Relaxed structures from a DFT study of Al(hfac)Cl adsorbed on Al-terminated θ-CuAl2(001)

They can include metastable forms and reference structures, such as a clean host or a free molecule. Learned potentials proposed many of the starting structures, and made any amorphous part.

A slab (Al81C5ClCu30F6HO2), relaxed in rev-vdW-DF2 with the first 60 atoms held:
126
Lattice="13.5152 0 0 0 13.5152 0 0 0 25" pbc="T T F"
Al 2.275 0.068 6
Al 5.474 0.428 6
Al 13.447 2.275 6
Al 3.131 2.635 6
Al 7.681 2.771 6
Al 10.88 3.131 6
Al 5.338 4.978 6
Al 8.537 5.338 6
Al 13.087 5.474 6
Al 2.771 5.834 6
Al 10.744 7.681 6
Al 0.428 8.041 6
Al 4.978 8.177 6
Al 8.177 8.537 6
Al 2.635 10.384 6
Al 5.834 10.744 6
Al 10.384 10.88 6
Al 0.068 11.24 6
Al 8.041 13.087 6
Al 11.24 13.447 6
Cu 0 0 7.218
Cu 9.461 1.352 7.218
Cu 5.406 2.703 7.218
Cu 1.352 4.055 7.218
Cu 10.812 5.406 7.218
Cu 6.758 6.758 7.218
Cu 2.703 8.109 7.218
Cu 12.164 9.461 7.218
Cu 8.109 10.812 7.218
Cu 4.055 12.164 7.218
Al 3.987 0.924 8.435
Al 7.186 1.284 8.435
Al 11.736 1.419 8.435
Al 1.419 1.779 8.435
Al 9.393 3.627 8.435
Al 12.591 3.987 8.435
Al 3.627 4.122 8.435
Al 6.826 4.482 8.435
Al 1.284 6.33 8.435
Al 4.482 6.69 8.435
Al 9.033 6.826 8.435
Al 12.232 7.186 8.435
Al 6.69 9.033 8.435
Al 9.889 9.393 8.435
Al 0.924 9.529 8.435
Al 4.122 9.889 8.435
Al 12.096 11.736 8.435
Al 1.779 12.096 8.435
Al 6.33 12.232 8.435
Al 9.529 12.591 8.435
Cu 0 0 9.653
Cu 9.461 1.352 9.653
Cu 5.406 2.703 9.653
Cu 1.352 4.055 9.653
Cu 10.812 5.406 9.653
Cu 6.758 6.758 9.653
Cu 2.703 8.109 9.653
Cu 12.164 9.461 9.653
Cu 8.109 10.812 9.653
Cu 4.055 12.164 9.653
Al 2.273 0.069 10.816
Al 5.478 0.423 10.816
Al 13.417 2.273 10.797
Al 3.125 2.598 10.799
Al 7.666 2.768 10.814
Al 10.888 3.139 10.847
Al 5.308 4.981 10.794
Al 8.515 5.288 10.773
Al 13.102 5.488 10.824
Al 2.791 5.824 10.77
Al 0.438 8.012 10.773
Al 4.977 8.219 10.777
Al 8.225 8.561 10.786
Al 2.624 10.4 10.802
Al 5.818 10.746 10.796
Al 10.389 10.88 10.788
Al 0.086 11.222 10.808
Al 8.006 13.098 10.801
Al 11.225 13.419 10.816
Al 10.761 7.69 10.921
Cu 9.455 1.352 12.139
Cu 5.398 2.699 12.124
Cu 1.38 4.014 12.089
Cu 6.695 6.78 12.089
Cu 2.718 8.129 12.084
Cu 8.093 10.809 12.118
Cu 4.042 12.173 12.117
Cu 13.503 13.502 12.124
Cu 10.824 5.436 12.248
Cu 12.158 9.437 12.152
Al 8.917 6.999 12.884
Al 6.567 9.081 13.008
Al 3.933 0.936 13.09
Al 7.154 1.221 13.096
Al 11.748 1.458 13.09
Al 1.444 1.75 13.085
Al 9.225 3.627 13.069
Al 12.662 3.896 13.092
Al 3.651 4.172 13.066
Al 6.788 4.516 13.096
Al 1.465 6.257 13.102
Al 4.449 6.677 13.077
Al 12.569 7.2 13.1
Al 0.955 9.561 13.066
Al 4.105 9.906 13.111
Al 12.062 11.746 13.076
Al 1.759 12.045 13.095
Al 6.313 12.256 13.094
Al 9.54 12.594 13.076
Al 9.982 9.784 13.319
Al 10.645 5.807 14.676
O 9.437 7.252 14.672
O 12.086 6.936 14.967
C 9.689 8.633 15.121
F 7.293 8.803 15.37
C 11.987 7.986 15.864
C 10.909 8.778 15.938
F 0.817 8.353 15.995
C 8.506 9.027 15.992
F 8.551 10.343 16.307
Cl 10.378 4.544 16.363
C 13.199 8.133 16.738
H 10.925 9.601 16.653
F 8.437 8.332 17.151
F 13.432 7.01 17.455
F 13.08 9.166 17.597

A slab (Al81C5ClCu30F6HO2), relaxed in rev-vdW-DF2 with the first 60 atoms held:
126
Lattice="13.5152 0 0 0 13.5152 0 0 0 25" pbc="T T F"
Al 2.275 0.068 6
Al 5.474 0.428 6
Al 13.447 2.275 6
Al 3.131 2.635 6
Al 7.681 2.771 6
Al 10.88 3.131 6
Al 5.338 4.978 6
Al 8.537 5.338 6
Al 13.087 5.474 6
Al 2.771 5.834 6
Al 10.744 7.681 6
Al 0.428 8.041 6
Al 4.978 8.177 6
Al 8.177 8.537 6
Al 2.635 10.384 6
Al 5.834 10.744 6
Al 10.384 10.88 6
Al 0.068 11.24 6
Al 8.041 13.087 6
Al 11.24 13.447 6
Cu 0 0 7.218
Cu 9.461 1.352 7.218
Cu 5.406 2.703 7.218
Cu 1.352 4.055 7.218
Cu 10.812 5.406 7.218
Cu 6.758 6.758 7.218
Cu 2.703 8.109 7.218
Cu 12.164 9.461 7.218
Cu 8.109 10.812 7.218
Cu 4.055 12.164 7.218
Al 3.987 0.924 8.435
Al 7.186 1.284 8.435
Al 11.736 1.419 8.435
Al 1.419 1.779 8.435
Al 9.393 3.627 8.435
Al 12.591 3.987 8.435
Al 3.627 4.122 8.435
Al 6.826 4.482 8.435
Al 1.284 6.33 8.435
Al 4.482 6.69 8.435
Al 9.033 6.826 8.435
Al 12.232 7.186 8.435
Al 6.69 9.033 8.435
Al 9.889 9.393 8.435
Al 0.924 9.529 8.435
Al 4.122 9.889 8.435
Al 12.096 11.736 8.435
Al 1.779 12.096 8.435
Al 6.33 12.232 8.435
Al 9.529 12.591 8.435
Cu 0 0 9.653
Cu 9.461 1.352 9.653
Cu 5.406 2.703 9.653
Cu 1.352 4.055 9.653
Cu 10.812 5.406 9.653
Cu 6.758 6.758 9.653
Cu 2.703 8.109 9.653
Cu 12.164 9.461 9.653
Cu 8.109 10.812 9.653
Cu 4.055 12.164 9.653
Al 2.29 0.11 10.748
Al 5.499 0.4 10.764
Al 13.413 2.297 10.803
Al 3.14 2.635 10.804
Al 10.878 3.126 10.809
Al 5.323 4.978 10.812
Al 8.533 5.302 10.802
Al 13.101 5.516 10.807
Al 2.794 5.84 10.816
Al 10.732 7.703 10.812
Al 0.434 8.061 10.843
Al 4.995 8.233 10.762
Al 8.195 8.542 10.799
Al 10.387 10.901 10.817
Al 0.095 11.246 10.831
Al 8.019 13.081 10.784
Al 11.222 13.44 10.82
Al 7.675 2.749 10.867
Al 2.618 10.393 10.853
Al 5.822 10.777 10.871
Cu 13.497 0.038 12.128
Cu 9.4 1.338 12.15
Cu 5.431 2.679 12.139
Cu 1.362 4.079 12.13
Cu 10.822 5.422 12.119
Cu 6.772 6.734 12.106
Cu 2.708 8.127 12.118
Cu 12.174 9.496 12.14
Cu 4.012 12.15 12.083
Cu 8.057 10.845 12.163
Al 7.052 0.907 13.037
Al 1.525 1.807 13.013
Al 6.633 9.007 13.005
Al 4.013 0.909 13.055
Al 11.692 1.48 13.091
Al 9.373 3.649 13.097
Al 12.576 3.946 13.075
Al 3.672 4.193 13.088
Al 6.881 4.463 13.091
Al 1.245 6.366 13.093
Al 4.494 6.702 13.082
Al 9.057 6.885 13.07
Al 12.277 7.2 13.091
Al 9.867 9.378 13.089
Al 0.959 9.692 13.068
Al 4.15 9.836 13.144
Al 12.027 11.785 13.088
Al 9.534 12.581 13.11
Al 1.858 12.502 13.258
Al 6.066 11.943 13.512
O 3.927 10.336 14.961
O 2.106 12.333 15.17
Al 2.109 10.469 15.3
C 4.957 11.313 15.337
C 3.131 12.999 15.837
F 6.399 9.472 15.907
C 4.398 12.541 15.924
F 1.656 1.349 16.045
C 5.874 10.647 16.357
H 5.093 13.142 16.514
F 6.92 11.469 16.649
C 2.645 0.647 16.667
F 3.645 1.511 16.954
Cl 1.571 9.822 17.235
F 5.254 10.355 17.528
F 2.12 0.221 17.843

A slab (Al81C5ClCu30F6HO2), relaxed in rev-vdW-DF2 with the first 60 atoms held:
126
Lattice="13.5152 0 0 0 13.5152 0 0 0 25" pbc="T T F"
Al 2.275 0.068 6
Al 5.474 0.428 6
Al 13.447 2.275 6
Al 3.131 2.635 6
Al 7.681 2.771 6
Al 10.88 3.131 6
Al 5.338 4.978 6
Al 8.537 5.338 6
Al 13.087 5.474 6
Al 2.771 5.834 6
Al 10.744 7.681 6
Al 0.428 8.041 6
Al 4.978 8.177 6
Al 8.177 8.537 6
Al 2.635 10.384 6
Al 5.834 10.744 6
Al 10.384 10.88 6
Al 0.068 11.24 6
Al 8.041 13.087 6
Al 11.24 13.447 6
Cu 0 0 7.218
Cu 9.461 1.352 7.218
Cu 5.406 2.703 7.218
Cu 1.352 4.055 7.218
Cu 10.812 5.406 7.218
Cu 6.758 6.758 7.218
Cu 2.703 8.109 7.218
Cu 12.164 9.461 7.218
Cu 8.109 10.812 7.218
Cu 4.055 12.164 7.218
Al 3.987 0.924 8.435
Al 7.186 1.284 8.435
Al 11.736 1.419 8.435
Al 1.419 1.779 8.435
Al 9.393 3.627 8.435
Al 12.591 3.987 8.435
Al 3.627 4.122 8.435
Al 6.826 4.482 8.435
Al 1.284 6.33 8.435
Al 4.482 6.69 8.435
Al 9.033 6.826 8.435
Al 12.232 7.186 8.435
Al 6.69 9.033 8.435
Al 9.889 9.393 8.435
Al 0.924 9.529 8.435
Al 4.122 9.889 8.435
Al 12.096 11.736 8.435
Al 1.779 12.096 8.435
Al 6.33 12.232 8.435
Al 9.529 12.591 8.435
Cu 0 0 9.653
Cu 9.461 1.352 9.653
Cu 5.406 2.703 9.653
Cu 1.352 4.055 9.653
Cu 10.812 5.406 9.653
Cu 6.758 6.758 9.653
Cu 2.703 8.109 9.653
Cu 12.164 9.461 9.653
Cu 8.109 10.812 9.653
Cu 4.055 12.164 9.653
Al 10.4 10.923 10.748
Al 5.472 0.423 10.809
Al 13.432 2.275 10.812
Al 3.127 2.599 10.801
Al 7.695 2.813 10.807
Al 10.903 3.137 10.816
Al 5.325 5 10.812
Al 8.543 5.358 10.843
Al 13.104 5.531 10.762
Al 2.789 5.839 10.799
Al 4.981 8.198 10.817
Al 8.204 8.543 10.831
Al 2.613 10.378 10.784
Al 5.816 10.737 10.82
Al 0.092 11.212 10.764
Al 8.007 13.11 10.803
Al 11.249 13.447 10.804
Al 2.269 0.046 10.867
Al 10.727 7.69 10.853
Al 0.416 8.074 10.871
Cu 9.47 1.376 12.13
Cu 5.416 2.719 12.119
Cu 1.365 4.031 12.106
Cu 10.817 5.424 12.118
Cu 6.768 6.793 12.139
Cu 12.121 9.447 12.083
Cu 8.09 10.851 12.128
Cu 3.993 12.15 12.149
Cu 0.025 13.492 12.139
Cu 2.651 8.141 12.163
Al 1.226 6.304 13.005
Al 1.646 11.719 13.037
Al 9.634 12.619 13.012
Al 3.967 0.946 13.097
Al 7.17 1.243 13.075
Al 11.781 1.49 13.088
Al 1.475 1.76 13.091
Al 9.354 3.663 13.092
Al 12.602 3.998 13.082
Al 3.65 4.181 13.07
Al 6.871 4.497 13.09
Al 4.461 6.675 13.089
Al 9.067 6.989 13.069
Al 12.259 7.133 13.143
Al 6.621 9.082 13.087
Al 4.128 9.879 13.111
Al 12.121 11.722 13.055
Al 6.286 12.292 13.091
Al 9.967 9.799 13.257
Al 0.66 9.24 13.512
O 12.035 7.635 14.96
O 10.215 9.633 15.169
Al 10.217 7.768 15.3
C 13.065 8.611 15.336
C 11.241 10.3 15.833
F 0.987 6.768 15.911
C 12.507 9.841 15.921
F 9.765 12.165 16.042
C 0.463 7.943 16.359
H 13.203 10.442 16.511
F 1.51 8.763 16.655
C 10.754 11.462 16.663
F 11.755 12.326 16.951
Cl 9.681 7.124 17.236
F 13.353 7.653 17.528
F 10.229 11.036 17.839

A slab (Al81C5ClCu30F6HO2), relaxed in rev-vdW-DF2 with the first 60 atoms held:
126
Lattice="13.5152 0 0 0 13.5152 0 0 0 25" pbc="T T F"
Al 2.275 0.068 6
Al 5.474 0.428 6
Al 13.447 2.275 6
Al 3.131 2.635 6
Al 7.681 2.771 6
Al 10.88 3.131 6
Al 5.338 4.978 6
Al 8.537 5.338 6
Al 13.087 5.474 6
Al 2.771 5.834 6
Al 10.744 7.681 6
Al 0.428 8.041 6
Al 4.978 8.177 6
Al 8.177 8.537 6
Al 2.635 10.384 6
Al 5.834 10.744 6
Al 10.384 10.88 6
Al 0.068 11.24 6
Al 8.041 13.087 6
Al 11.24 13.447 6
Cu 0 0 7.218
Cu 9.461 1.352 7.218
Cu 5.406 2.703 7.218
Cu 1.352 4.055 7.218
Cu 10.812 5.406 7.218
Cu 6.758 6.758 7.218
Cu 2.703 8.109 7.218
Cu 12.164 9.461 7.218
Cu 8.109 10.812 7.218
Cu 4.055 12.164 7.218
Al 3.987 0.924 8.435
Al 7.186 1.284 8.435
Al 11.736 1.419 8.435
Al 1.419 1.779 8.435
Al 9.393 3.627 8.435
Al 12.591 3.987 8.435
Al 3.627 4.122 8.435
Al 6.826 4.482 8.435
Al 1.284 6.33 8.435
Al 4.482 6.69 8.435
Al 9.033 6.826 8.435
Al 12.232 7.186 8.435
Al 6.69 9.033 8.435
Al 9.889 9.393 8.435
Al 0.924 9.529 8.435
Al 4.122 9.889 8.435
Al 12.096 11.736 8.435
Al 1.779 12.096 8.435
Al 6.33 12.232 8.435
Al 9.529 12.591 8.435
Cu 0 0 9.653
Cu 9.461 1.352 9.653
Cu 5.406 2.703 9.653
Cu 1.352 4.055 9.653
Cu 10.812 5.406 9.653
Cu 6.758 6.758 9.653
Cu 2.703 8.109 9.653
Cu 12.164 9.461 9.653
Cu 8.109 10.812 9.653
Cu 4.055 12.164 9.653
Al 10.905 3.116 10.743
Al 2.306 0.091 10.815
Al 5.516 0.448 10.798
Al 13.45 2.27 10.803
Al 3.145 2.625 10.824
Al 5.305 4.995 10.753
Al 13.078 5.505 10.812
Al 2.77 5.838 10.82
Al 10.716 7.666 10.808
Al 0.411 8.03 10.816
Al 4.992 8.23 10.786
Al 8.205 8.52 10.796
Al 2.637 10.392 10.821
Al 5.845 10.771 10.845
Al 10.376 10.861 10.846
Al 0.084 11.224 10.817
Al 8.03 13.112 10.803
Al 11.224 13.397 10.78
Al 7.7 2.786 10.925
Al 8.522 5.314 10.927
Cu 9.468 1.338 12.105
Cu 5.446 2.733 12.129
Cu 1.373 4.06 12.139
Cu 6.758 6.778 12.084
Cu 2.694 8.119 12.128
Cu 12.138 9.457 12.132
Cu 8.112 10.829 12.131
Cu 4.098 12.181 12.133
Cu 0.044 13.488 12.116
Cu 10.746 5.386 12.186
Al 11.806 1.365 13.037
Al 12.63 3.908 13.028
Al 4.468 6.674 13.038
Al 6.425 12.487 13.043
Al 4.035 0.94 13.118
Al 1.528 1.745 13.08
Al 3.661 4.18 13.088
Al 1.173 6.374 13.076
Al 12.184 7.19 13.123
Al 6.669 9.055 13.068
Al 9.816 9.194 13.056
Al 0.916 9.572 13.085
Al 4.19 9.874 13.088
Al 12.028 11.761 13.074
Al 1.812 12.036 13.081
Al 9.541 12.594 13.113
Al 6.647 4.602 13.182
Al 9.948 3.369 13.334
Al 7.265 1.491 13.428
Al 8.898 6.737 13.405
O 7.411 4.687 14.899
O 9.69 3.337 15.209
C 8.21 5.879 15.258
Al 7.843 2.939 15.478
F 6.116 7.029 15.574
F 12.471 3.999 15.985
C 10.121 4.419 15.976
C 9.436 5.571 16.018
C 7.33 6.768 16.131
F 7.938 7.968 16.35
H 9.819 6.368 16.657
C 11.354 4.146 16.785
F 7.072 6.227 17.347
F 11.248 2.999 17.487
Cl 7.513 2.71 17.559
F 11.626 5.152 17.641
